Relaxed structures: amorphous SiO2/HfO2 with an oxide layer of 50% Ho and 50% Tc

Each slab has the added oxide between SiO2 below and HfO2 above. Learned potentials melted, quenched and relaxed it. DFT then relaxed only its middle, for up to 12 steps.

A slab (Hf24Ho4O116Si24Tc4), relaxed in r2SCAN:
172
Lattice="10.5 0 0 0 10.5 0 0 0 31" pbc="T T F"
O 6.88 1.986 5.403
O 9.453 3.037 5.393
O 0.9 5.006 5.496
O 8.8 5.603 5.617
O 7.811 8.13 5.638
O 8.746 0.333 5.776
O 3.539 5.602 5.794
O 6.226 5.941 5.896
Si 8.409 1.913 5.979
Si 9.922 4.499 6.013
O 1.839 7.519 6.007
O 4.389 0.881 6.055
O 4.967 3.49 6.102
Si 7.684 6.596 6.239
Si 5.539 1.998 6.326
Si 2.026 5.938 6.26
O 10.185 8.838 6.325
O 2.057 10.131 6.307
Si 4.941 5.082 6.413
Si 8.664 9.329 6.386
Si 1.22 8.806 6.75
Si 3.386 0.126 7.097
O 8.416 2.32 7.55
O 10.035 4.465 7.642
O 3.985 9.291 7.783
O 5.978 1.661 7.872
O 1.813 5.718 7.861
O 7.998 6.759 7.854
O 8.048 9.364 7.906
O 4.933 5.23 8.016
O 3.024 1.074 8.34
O 1.68 3.224 8.439
O 1.264 8.725 8.371
Si 0.859 4.606 8.556
O 5.887 7.891 8.565
Si 7.259 2.281 8.665
Si 7.469 8.053 8.706
Si 4.512 8.521 9.084
Si 2.768 2.334 9.269
O 6.683 3.706 9.261
Si 5.199 4.385 9.371
O 9.996 0.118 9.625
O 4.075 3.227 9.554
O 3.531 7.363 9.643
Si 0.354 9.237 9.644
O 9.755 7.95 9.729
O 7.719 1.411 9.917
O 0.489 4.946 10.075
O 8.341 8.126 10.132
O 4.905 9.504 10.316
O 5.004 5.418 10.621
Si 8.988 0.83 10.701
O 2.345 1.605 10.669
O 1.44 9.529 10.841
Si 3.82 6.484 10.997
O 9.735 2.027 11.492
O 2.515 5.705 11.539
Si 2.162 0.285 11.608
Si 0.964 5.19 11.607
O 8.463 10.306 11.797
Si 4.713 9.182 11.905
O 4.324 7.603 12.081
O 0.031 6.31 12.269
O 3.497 10.191 12.333
O 0.906 3.743 12.389
Si 0.25 2.296 12.732
O 8.284 7.884 12.73
O 6.089 9.46 12.705
O 1.216 0.914 12.802
Si 7.718 9.384 12.889
Si 9.683 7.238 13.324
O 4.585 3.491 13.604
O 0.082 8.47 13.845
O 10.139 2.115 14.233
O 8.112 10.006 14.338
O 9.124 6.193 14.412
O 1.613 3.852 14.906
Ho 10.298 10.29 14.868
Tc 5.277 3.527 15.126
O 6.767 4.418 15.053
O 5.597 1.936 15.6
Tc 0.508 3.105 15.987
Hf 8.204 5.776 16.05
O 9.443 3.872 16.126
O 6.857 7.363 16.082
O 4.162 4.311 16.235
Ho 7.37 9.55 16.36
O 4.234 10.022 16.397
O 0.701 1.35 16.509
O 9.464 9.273 16.578
O 8.394 1.194 16.825
O 1.662 8.864 16.941
O 3.91 7.305 16.956
O 9.663 6.507 17.085
O 1.329 3.722 17.468
Tc 3.424 9.091 17.502
Ho 2.847 5.496 17.669
O 6.837 5.339 17.807
Hf 5.901 7.095 17.882
Hf 10.435 8.114 17.89
O 6.435 0.266 18.108
Tc 7.744 1.509 18.399
O 6.777 2.911 18.439
O 7.27 8.488 18.366
O 1.539 6.859 18.703
O 2.763 10.282 18.879
Ho 1.096 1.298 18.986
O 9.41 2.31 19.017
O 4.485 5.855 19.007
O 4.673 8.648 19.009
O 10.459 9.902 19.212
O 4.285 3.338 19.551
Hf 6.046 4.512 19.595
O 9.681 7.07 19.672
O 7.917 0.49 20.035
Hf 6.436 9.461 19.999
O 1.156 3.277 20.14
O 6.49 6.62 20.109
O 7.968 4.46 20.544
O 5.256 0.478 20.728
Hf 1.119 6.793 20.656
Hf 9.738 3.303 20.801
Hf 3.529 10.079 20.847
Hf 4.316 6.742 20.904
O 2.719 8.073 20.914
Hf 9.484 9.984 20.946
O 2.569 1.321 20.979
Hf 3.039 3.355 21.009
O 2.601 5.403 20.987
Hf 8.376 6.551 20.99
O 7.945 8.618 21.141
O 10.242 1.373 21.409
O 10.339 5.201 21.444
O 5.163 4.893 21.49
O 0.16 8.428 21.544
O 5.202 8.508 21.495
O 3.951 3.187 23.078
O 9.2 3.182 23.069
O 3.951 6.687 23.076
O 9.199 6.685 23.07
O 3.952 10.189 23.077
O 9.201 10.187 23.073
O 1.231 3.188 23.265
O 6.48 3.189 23.271
O 1.23 6.686 23.269
O 6.48 6.69 23.277
O 1.232 10.186 23.268
O 6.481 10.191 23.272
Hf 0.116 1.436 23.55
Hf 5.365 1.44 23.561
Hf 0.118 4.935 23.551
Hf 5.368 4.939 23.561
Hf 0.118 8.436 23.553
Hf 5.369 8.441 23.559
Hf 2.702 3.186 24.66
Hf 7.956 3.186 24.658
Hf 2.704 6.686 24.661
Hf 7.958 6.687 24.661
Hf 2.704 10.186 24.66
Hf 7.955 10.189 24.66
O 4.001 1.437 25.037
O 9.253 1.437 25.03
O 4.002 4.938 25.036
O 9.254 4.935 25.026
O 4.002 8.436 25.033
O 9.254 8.432 25.029
O 1.559 1.439 25.076
O 6.81 1.44 25.085
O 1.559 4.936 25.082
O 6.812 4.938 25.087
O 1.559 8.437 25.083
O 6.812 8.443 25.087

A slab (Hf24Ho4O116Si24Tc4), relaxed in r2SCAN:
172
Lattice="10.5 0 0 0 10.5 0 0 0 31" pbc="T T F"
O 8.882 0.385 5.252
O 0.942 1.291 5.345
O 3.593 0.827 5.479
O 0.524 9.231 5.475
O 6.196 0.616 5.564
O 0.556 6.672 5.706
Si 10.387 0.167 5.832
O 7.774 2.646 6.045
O 2.601 3.229 5.987
Si 7.65 1.052 6.098
Si 2.325 1.642 6.088
O 9.667 4.363 6.203
O 2.803 8.039 6.211
Si 1.197 8.036 6.327
O 5.389 7.23 6.394
Si 4.857 0.524 6.463
O 7.023 5.058 6.468
Si 8.195 3.984 6.824
O 4.294 5.002 6.799
Si 0.125 5.529 6.773
Si 5.708 5.776 7.056
Si 4.173 8.086 7.072
Si 2.924 4.26 7.202
O 4.696 9.592 7.164
O 10.269 0.291 7.442
O 1.544 5.079 7.433
O 7.701 0.554 7.65
O 2.305 1.253 7.691
O 4.858 1.587 7.721
O 9.619 6.216 7.867
O 0.794 8.129 7.925
O 8.791 8.791 8.347
O 8.339 3.732 8.421
Si 8.999 10.402 8.352
Si 3.509 1.893 8.598
O 3.242 3.494 8.607
O 5.988 5.991 8.643
O 3.883 7.493 8.565
Si 9.894 7.629 8.603
Si 4.765 6.488 9.601
O 9.474 0.545 9.766
Si 7.888 4.051 9.948
O 1.889 0.747 10.149
O 6.391 3.458 10.141
O 4.104 2.082 10.207
O 4.25 5.053 10.2
O 9.853 7.306 10.176
O 7.899 5.596 10.454
Si 0.368 0.563 10.615
Si 4.854 3.57 10.604
O 8.98 3.291 10.839
O 5.221 7.317 10.899
Si 8.706 6.785 11.199
O 0.284 9.625 11.386
O 7.674 8.085 11.487
O 0.363 1.817 11.726
O 0.695 4.505 11.794
O 1.467 7.171 11.835
Si 10.114 3.272 11.981
Si 6.144 7.861 12.098
Ho 2.763 1.316 12.167
O 4.726 3.418 12.214
Si 1.221 8.7 12.32
O 2.635 9.468 12.545
O 3.048 5.347 12.639
Si 1.476 5.718 12.585
O 9.237 6.443 12.667
O 5.53 9.222 12.692
O 9.495 3.304 13.435
Si 3.79 4.119 13.381
O 6.606 6.916 13.379
O 4.198 0.533 13.613
O 2.718 2.973 13.707
O 0.344 8.593 13.704
Ho 8.626 8.111 13.955
O 0.999 5.885 14.137
O 4.265 7.555 14.074
Tc 4.086 9.351 14.123
O 1.376 0.967 14.2
O 8.428 10.435 14.426
O 4.702 4.686 14.587
O 6.473 1.868 14.814
Ho 9.7 4.633 14.999
Hf 5.756 6.242 15.103
O 2.641 9.14 15.178
Hf 1.091 7.661 15.366
Tc 7.793 1.131 15.509
O 9.674 6.89 15.547
O 5.215 9.66 15.465
Tc 1.803 1.907 15.579
O 1.172 3.664 15.85
O 8.909 2.35 15.923
O 7.446 5.345 15.881
O 7.441 7.94 15.872
O 3.406 1.726 16.04
O 0.215 9.061 16.593
O 2.061 6.484 16.711
O 5.003 7.226 16.735
O 0.935 1.178 16.819
O 7.279 0.266 16.978
Hf 6.181 8.91 17.086
Hf 8.467 6.568 17.18
O 9.873 5.001 17.375
Hf 1.289 4.759 17.639
O 5.105 4.231 17.692
Si 0.081 8.967 18.175
Ho 3.214 7.554 18.289
O 9.888 7.509 18.465
O 7.293 7.862 18.589
O 4.92 9.171 18.645
O 1.828 3.205 18.749
O 7.589 4.953 18.824
O 1.617 9.107 18.783
Tc 5.818 4.949 19.025
O 1.838 6.023 19.215
O 9.573 9.799 19.198
O 4.955 6.461 19.306
O 9.6 2.397 19.492
Hf 5.775 8.327 20.203
O 5.534 3.976 20.348
Hf 8.929 7.802 20.436
Hf 9.061 0.812 20.515
Hf 8.946 3.982 20.489
O 9.615 5.915 20.483
Hf 1.796 2.552 20.594
O 3.477 8.094 20.658
O 3.065 0.801 20.778
O 7.444 9.478 20.838
Hf 1.817 9.58 20.795
O 0.511 0.709 21.027
O 2.835 4.304 21.033
Hf 1.173 5.854 21.044
O 7.053 6.763 20.955
O 7.658 2.432 21.06
O 0.488 7.999 21.083
O 0.35 3.927 21.227
O 5.123 9.48 21.963
O 5.005 2.515 22.22
O 4.926 6.043 22.242
O 8.416 4.401 22.525
O 8.539 0.649 22.565
O 8.574 7.861 22.573
Hf 4.018 0.824 22.659
O 2.548 2.448 22.721
Hf 4.031 4.244 22.663
O 2.42 6.268 22.67
Hf 4.019 7.766 22.742
O 2.615 9.515 22.72
Hf 6.962 2.556 22.972
Hf 6.961 6.059 22.972
Hf 6.961 9.557 22.975
O 6.071 0.807 23.597
O 0.047 2.547 23.628
O 6.073 4.307 23.59
O 0.046 6.052 23.631
O 6.071 7.807 23.599
O 0.045 9.551 23.64
Hf 9.483 0.805 24.345
Hf 9.485 4.305 24.332
Hf 9.483 7.805 24.34
O 3.124 0.803 24.518
O 3.126 4.307 24.517
O 3.128 7.805 24.528
Hf 1.797 2.552 24.565
Hf 1.798 6.053 24.567
Hf 1.798 9.551 24.57
O 8.269 2.554 24.691
O 8.267 6.049 24.687
O 8.267 9.551 24.698
O 0.758 0.805 25.414
O 0.758 4.3 25.404
O 0.757 7.799 25.412

A slab (Hf24Ho4O116Si24Tc4), relaxed in r2SCAN:
172
Lattice="10.5 0 0 0 10.5 0 0 0 31" pbc="T T F"
O 8.595 2.858 5.284
O 10.207 0.818 5.549
O 0.786 3.398 5.46
O 5.875 2.416 5.606
O 2.65 5.409 5.623
O 3.262 2.797 5.759
O 3.583 8.041 5.833
O 1.741 9.798 5.825
Si 10.053 2.413 5.887
O 4.184 0.282 6.045
Si 7.246 3.088 6.186
Si 2.167 3.931 6.164
O 9.866 8.601 6.243
Si 4.482 1.883 6.29
O 5.073 6.066 6.397
Si 3.532 6.531 6.437
O 7.477 7.368 6.434
Si 3.209 9.513 6.42
Si 0.245 10.005 6.359
O 7.181 4.684 6.468
Si 6.567 6.095 6.971
Si 8.673 8.107 7.267
O 10.048 2.59 7.497
O 7.49 2.323 7.595
O 2.063 4.099 7.798
O 4.572 2.184 7.879
O 0.291 10.341 7.949
O 2.935 6.519 7.957
O 3.147 9.309 8.023
O 8.343 9.506 8.062
Si 8.811 2.454 8.517
O 8.938 7.068 8.536
O 6.499 6.269 8.592
Si 2.335 5.307 8.869
Si 9.527 10.202 8.959
Si 4.882 1.648 9.349
O 4.928 0.032 9.409
O 9.013 1.151 9.44
O 8.805 3.753 9.438
Si 3.705 9.474 9.512
Si 7.676 6.803 9.587
O 0.972 5.713 9.661
O 6.292 2.164 9.952
O 3.4 4.944 10.051
O 4.306 8.171 10.27
O 7.369 8.219 10.322
O 9.981 9.402 10.256
O 3.733 2.129 10.383
O 2.498 10.022 10.452
O 7.823 5.681 10.754
Si 8.565 4.241 10.95
Si 0.564 5.795 11.244
O 7.261 0.243 11.509
Si 6.776 1.798 11.464
O 9.989 4.631 11.626
O 0.002 7.256 11.595
Si 3.377 5.138 11.677
Si 10.16 8.817 11.743
Si 7.298 9.117 11.686
O 7.83 3.027 11.782
Si 4.518 7.946 11.885
Si 3.898 2.173 12.001
O 1.888 5.571 12.125
O 4.39 6.34 12.108
Si 2.392 10.036 12.077
O 5.445 1.845 12.409
O 3.65 3.72 12.428
O 5.949 8.551 12.397
O 8.712 8.904 12.5
O 0.847 9.672 12.477
O 2.889 1.018 12.6
O 3.361 8.84 12.621
O 7.745 5.989 14.052
O 7.986 1.581 14.379
O 10.401 6.215 14.535
O 4.713 6.597 14.909
Tc 8.912 5.957 15.248
O 4.704 9.916 15.436
Tc 8.444 1.071 15.897
O 5.427 4.18 15.853
O 10.17 0.961 16.016
O 8.868 4.372 16.049
Tc 4.587 5.587 16.244
O 7.807 10.011 16.223
O 2.839 5.326 16.362
O 8.587 7.196 16.432
O 2.141 2.107 17.014
Tc 4.511 10.345 17.03
O 4.941 1.499 17.164
O 7.893 2.129 17.164
O 5.509 6.568 17.433
O 2.852 10.019 17.457
Hf 0.991 0.759 17.76
Ho 2.184 3.953 18.002
O 5.719 9.442 17.957
Hf 8.917 3.855 18.116
Ho 8.342 8.687 18.102
O 0.084 9.374 18.102
O 10.427 5.178 18.171
O 4.274 4.554 18.388
O 10.376 2.383 18.453
O 7.161 4.512 18.841
Ho 5.125 2.418 19.315
Hf 5.613 5.78 19.413
O 6.854 7.748 19.484
O 2.984 2.59 19.706
O 9.328 7.515 19.746
O 8.745 10.25 19.653
O 4.34 0.288 19.771
O 1.121 0.63 19.852
O 4.252 7.438 19.914
Hf 10.446 5.79 20.119
Hf 5.372 9.084 20.148
O 9.296 3.953 20.168
Hf 0.204 9.158 20.18
O 1.318 7.265 20.264
O 1.409 4.399 20.435
Hf 0.341 2.52 20.541
O 6.899 1.856 20.616
O 5.196 4.098 20.68
Hf 2.893 0.626 21.315
O 6.721 5.986 21.289
Hf 8.048 0.433 21.381
Hf 3.219 3.795 21.429
Ho 7.416 3.921 21.403
Hf 7.989 7.505 21.383
Hf 2.914 7.587 21.455
O 6.821 9.293 21.549
O 1.767 9.379 21.477
O 9.411 1.969 21.84
O 1.708 2.212 21.924
O 3.622 5.744 21.917
O 9.411 5.938 21.869
O 4.197 9.197 21.866
O 9.468 9.183 21.871
O 4.27 2.074 21.956
O 2.957 0.449 23.548
O 8.208 0.454 23.542
O 2.953 3.952 23.546
O 8.202 3.954 23.543
O 8.205 7.446 23.545
O 2.956 7.452 23.549
O 0.233 0.447 23.744
O 5.485 0.449 23.735
O 0.231 3.949 23.748
O 5.481 3.949 23.736
O 0.233 7.442 23.747
O 5.482 7.449 23.737
Hf 4.367 2.198 24.027
Hf 9.618 2.198 24.03
Hf 4.367 5.699 24.025
Hf 9.617 5.695 24.035
Hf 4.366 9.199 24.03
Hf 9.62 9.196 24.029
Hf 1.704 0.446 25.133
Hf 6.954 0.449 25.125
Hf 1.705 3.946 25.134
Hf 6.951 3.948 25.127
Hf 1.704 7.445 25.136
Hf 6.952 7.447 25.128
O 2.997 2.197 25.499
O 8.245 2.2 25.498
O 3 5.699 25.502
O 8.246 5.697 25.507
O 2.998 9.201 25.505
O 8.246 9.201 25.496
O 0.556 2.197 25.56
O 5.804 2.198 25.553
O 0.557 5.696 25.566
O 5.805 5.699 25.551
O 0.555 9.194 25.558
O 5.805 9.199 25.553

A slab (Hf24Ho4O116Si24Tc4), relaxed in r2SCAN:
172
Lattice="10.5 0 0 0 10.5 0 0 0 31" pbc="T T F"
O 2.804 2.815 5.383
O 8.186 3.61 5.365
O 5.684 2.677 5.531
O 4.209 0.537 5.594
O 9.304 6.249 5.621
O 7.726 0.898 5.749
O 0.268 4.088 5.704
O 0.856 7.983 5.806
Si 4.201 2.12 5.957
Si 7.235 2.443 6.039
Si 9.264 4.665 6.038
O 8.827 8.846 6.048
O 6.186 9.282 6.027
O 3.549 8.567 6.114
Si 1.425 3.113 6.275
Si 9.853 7.605 6.357
Si 4.667 9.713 6.415
Si 7.643 9.903 6.44
O 0.707 1.694 6.669
Si 2.077 8.446 6.79
O 1.689 9.894 7.394
O 4.124 2.274 7.562
O 8.797 4.752 7.593
O 7.365 2.613 7.662
O 1.978 3.761 7.66
Si 0.971 0.713 7.952
O 2.145 7.383 8.022
O 10.065 7.369 7.984
O 4.688 10.034 8.004
O 7.71 10.076 8.051
Si 2.926 2.761 8.529
Si 7.881 3.848 8.579
O 10.11 0.345 8.715
O 1.993 1.491 8.959
Si 0.854 7.152 8.987
O 6.54 4.522 9.199
Si 8.664 10.413 9.301
Si 4.744 10.143 9.583
O 3.569 3.537 9.737
O 8.886 3.566 9.809
O 0.929 5.715 9.753
O 4.856 1.131 10.227
O 7.99 1.068 10.222
O 0.852 8.238 10.206
O 6.005 9.353 10.236
O 6.25 6.818 10.312
O 8.811 9.152 10.307
O 3.43 9.508 10.299
Si 6.271 5.25 10.624
Si 3.665 3.876 11.294
Si 1.031 5.33 11.346
Si 6.044 8.091 11.253
Si 8.815 3.978 11.379
O 4.883 4.924 11.374
O 7.5 4.89 11.61
O 2.21 4.331 11.741
Si 7.92 1.301 11.831
O 10.128 4.75 11.832
Si 0.926 8.119 11.831
Si 4.886 1.328 11.852
Si 8.664 9.055 11.925
Si 3.557 9.246 11.905
O 4.631 8.034 12.064
O 4.027 2.617 12.223
O 8.705 2.631 12.233
O 1.381 6.634 12.207
O 6.401 1.477 12.332
O 7.301 8.248 12.26
O 9.991 8.376 12.505
O 2.076 9.057 12.472
O 4.232 0.05 12.643
O 8.568 0.031 12.575
O 0.87 1.506 12.712
Tc 0.596 1.396 14.371
O 9.591 2.039 14.73
O 4.28 8.259 14.819
O 0.648 10.209 14.831
O 10.204 5.861 14.994
O 5.277 1.932 15.128
O 7.069 3.934 15.052
O 1.829 2.334 15.206
O 4.229 5.526 15.53
Ho 4.908 10.305 15.696
O 6.949 9.539 16.038
Tc 6.39 2.859 16.125
Tc 3.974 7.096 16.068
O 2.988 0.024 16.64
O 7.999 5.882 16.571
Tc 9.676 5.907 16.588
O 2.34 7.307 16.552
O 7.721 1.924 16.763
Ho 1.195 9.388 16.906
O 10.224 7.508 17.22
O 5.536 3.776 17.315
Ho 2.276 1.953 17.373
O 10.328 4.475 17.352
O 5.003 7.563 17.368
O 0.438 0.811 17.458
O 5.55 0.704 17.558
Hf 7.42 10.41 17.613
O 8.944 9.8 19.001
O 3.735 2.282 19.143
O 1.146 9.406 19.13
O 6.458 9.389 19.131
O 1.175 2.559 19.197
O 1.157 5.796 19.311
O 9.066 5.803 19.328
O 3.893 5.893 19.338
O 6.357 5.907 19.307
O 9.133 2.413 19.38
O 3.929 9.392 19.412
Hf 10.437 0.772 19.501
O 6.302 2.413 19.452
Hf 5.116 0.669 19.65
Hf 5.261 4.207 19.633
Hf 5.147 7.612 19.65
Ho 10.432 7.576 19.555
Hf 10.404 4.201 19.673
Hf 2.507 5.894 20.829
Hf 7.755 5.94 20.837
Hf 2.49 9.39 20.83
Hf 7.811 9.432 20.844
O 1.388 0.685 20.941
Hf 2.518 2.439 20.856
Hf 7.764 2.407 20.877
O 6.614 7.723 21.041
O 6.622 0.585 21.063
O 6.645 4.199 21.118
O 1.46 7.668 21.086
O 1.367 4.13 21.164
O 3.943 4.075 21.224
O 9.179 0.607 21.275
O 3.891 0.73 21.302
O 9.154 4.159 21.316
O 3.945 7.626 21.295
O 9.106 7.749 21.261
O 2.763 2.407 22.964
O 8.014 2.415 22.967
O 2.768 5.913 22.963
O 8.017 5.911 22.968
O 2.767 9.418 22.967
O 8.018 9.412 22.968
O 0.042 2.413 23.163
O 5.292 2.41 23.161
O 0.044 5.911 23.157
O 5.294 5.913 23.164
O 0.044 9.412 23.165
O 5.296 9.412 23.158
Hf 4.181 4.161 23.447
Hf 4.182 7.663 23.449
Hf 4.177 0.661 23.451
Hf 9.43 0.661 23.451
Hf 9.428 4.162 23.452
Hf 9.43 7.661 23.452
Hf 1.516 5.91 24.546
Hf 1.515 2.41 24.55
Hf 6.763 2.411 24.551
Hf 6.767 5.911 24.554
Hf 1.516 9.411 24.553
Hf 6.765 9.412 24.551
O 2.809 0.663 24.927
O 8.057 0.664 24.922
O 2.81 4.161 24.917
O 8.059 4.163 24.927
O 2.81 7.663 24.919
O 8.06 7.661 24.924
O 0.367 0.662 24.979
O 5.616 0.661 24.977
O 0.369 4.164 24.977
O 5.618 4.161 24.976
O 0.369 7.659 24.977
O 5.619 7.665 24.979

A slab (Hf24Ho4O116Si24Tc4), relaxed in r2SCAN:
172
Lattice="10.5 0 0 0 10.5 0 0 0 31" pbc="T T F"
O 7.322 1.73 5.368
O 6.641 9.567 5.448
O 9.236 10.458 5.476
O 7.495 7.1 5.634
O 0.609 8.67 5.593
O 7.77 4.581 5.686
O 1.306 0.767 5.836
Si 7.697 0.242 5.92
O 10.034 6.24 5.899
O 4.83 7.526 6.035
O 2.22 6.694 6.093
Si 0.179 10.134 6.131
Si 6.352 8.117 6.18
O 3.028 2.708 6.307
Si 7.357 3.101 6.274
Si 8.454 5.959 6.276
O 4.219 4.967 6.396
Si 0.727 7.261 6.394
Si 3.73 6.478 6.66
O 5.844 3.1 6.892
Si 1.938 1.7 7.008
Si 4.263 3.494 7.063
O 8.655 2.882 7.203
O 7.672 0.173 7.554
O 0.671 2.4 7.809
O 6.643 8.289 7.763
O 0.143 10.117 7.761
O 8.443 6.073 7.909
O 0.541 7.594 7.994
O 2.887 0.908 8.095
O 3.634 6.554 8.258
Si 9.725 2.888 8.39
Si 7.491 9.409 8.563
O 3.903 3.24 8.655
Si 0.024 8.908 8.842
O 10.012 4.357 9.025
O 8.915 8.81 9.117
Si 3.502 1.797 9.346
O 5.692 5.643 9.409
Si 9.216 5.725 9.357
O 9.145 2.043 9.699
Si 4.345 6.495 9.653
O 6.628 9.739 9.832
O 6.901 3.298 9.911
O 4.788 1.077 10.019
O 0.974 9.345 10.013
O 4.569 7.99 10.226
O 10.293 6.617 10.278
Si 6.582 4.781 10.408
O 2.405 2.019 10.497
O 8.009 5.599 10.491
O 3.447 5.666 10.703
Si 5.928 0.263 10.82
Si 8.002 2.435 10.825
O 7.133 1.166 11.388
Si 1.215 9.54 11.586
Si 4.225 8.595 11.697
O 2.77 9.231 11.773
O 5.972 4.791 11.939
Si 0.227 6.833 11.855
O 5.281 9.8 11.988
O 0.925 0.517 12.11
Si 1.945 1.814 12.052
O 8.395 3.285 12.12
Si 3.247 5.978 12.27
O 0.28 8.402 12.255
O 1.644 6.175 12.401
O 1.208 3.061 12.643
O 4.172 7.276 12.656
O 9.749 6.066 12.823
O 3.315 1.43 12.872
O 3.68 4.719 13.185
Ho 7.901 5.194 13.184
Si 5.205 4.207 13.387
O 5.46 2.644 13.563
Ho 0.443 4.426 14.011
Tc 4.298 0.881 14.362
O 6.121 4.91 14.509
O 3.587 9.875 14.492
O 5.971 0.506 14.663
O 8.877 4.076 14.717
Ho 7.394 2.393 14.893
O 0.377 6.717 15.146
O 8.012 6.88 15.117
O 3.426 6.616 15.158
O 3.747 1.745 15.667
O 9.162 1.188 15.757
O 1.435 4.209 15.804
Tc 9.466 7.103 16.027
O 9.591 8.671 16.58
O 6.835 3.011 16.741
Tc 3.574 6.933 16.792
O 0.857 0.108 16.87
O 3.518 8.597 17.021
Ho 7.042 4.929 17.18
Tc 9.989 0.977 17.272
O 9.339 6.008 17.393
O 5.068 6.242 17.484
O 10.427 2.623 17.687
Hf 1.487 4.066 17.688
O 2.324 6.1 17.697
O 8.752 0.144 18.225
O 3.117 3.325 18.262
O 7.872 4.875 19.189
O 0.461 4.729 19.347
O 0.355 0.557 19.452
O 3.083 0.753 19.547
O 8.336 7.823 19.506
O 5.595 0.833 19.56
O 5.27 4.367 19.564
O 0.33 7.804 19.575
O 3.149 7.902 19.615
O 5.602 7.921 19.611
Hf 4.245 2.46 19.692
Hf 9.404 6.12 19.84
Hf 9.63 9.468 19.846
Hf 4.396 6.238 19.87
Hf 4.215 9.62 20.025
O 7.911 2.628 20.874
Hf 1.56 0.896 21
O 2.737 2.782 20.966
Hf 6.884 4.32 20.97
O 2.754 5.851 20.965
O 8.02 9.809 21.035
Hf 6.855 1.012 21.13
Hf 1.677 7.78 21.065
Hf 6.965 7.917 21.072
Hf 1.358 4.255 21.15
O 8.038 6.075 21.372
O 2.73 9.603 21.385
O 5.425 2.607 21.519
O 5.498 6.177 21.522
O 0.224 9.543 21.549
O 0.314 2.568 21.587
O 0.214 6.082 21.553
O 5.504 9.596 21.582
O 1.394 0.853 23.214
O 6.643 0.854 23.203
O 1.393 4.351 23.21
O 6.641 4.356 23.203
O 1.395 7.857 23.209
O 6.642 7.853 23.201
O 4.115 0.857 23.396
O 9.368 0.854 23.403
O 4.112 4.354 23.395
O 9.367 4.356 23.403
O 4.116 7.855 23.403
O 9.365 7.857 23.398
Hf 5.232 2.606 23.682
Hf 10.483 2.605 23.695
Hf 5.229 6.104 23.685
Hf 10.479 6.108 23.689
Hf 5.232 9.606 23.683
Hf 10.484 9.605 23.694
Hf 2.65 0.854 24.794
Hf 7.896 0.853 24.789
Hf 2.646 4.353 24.793
Hf 7.893 4.354 24.789
Hf 2.646 7.854 24.794
Hf 7.893 7.854 24.788
O 1.351 2.606 25.171
O 3.795 2.605 25.212
O 6.599 2.607 25.156
O 9.04 2.604 25.216
O 1.348 6.109 25.161
O 3.79 6.101 25.213
O 6.595 6.105 25.16
O 9.038 6.107 25.212
O 1.354 9.604 25.169
O 3.796 9.608 25.212
O 6.6 9.606 25.157
O 9.042 9.602 25.216
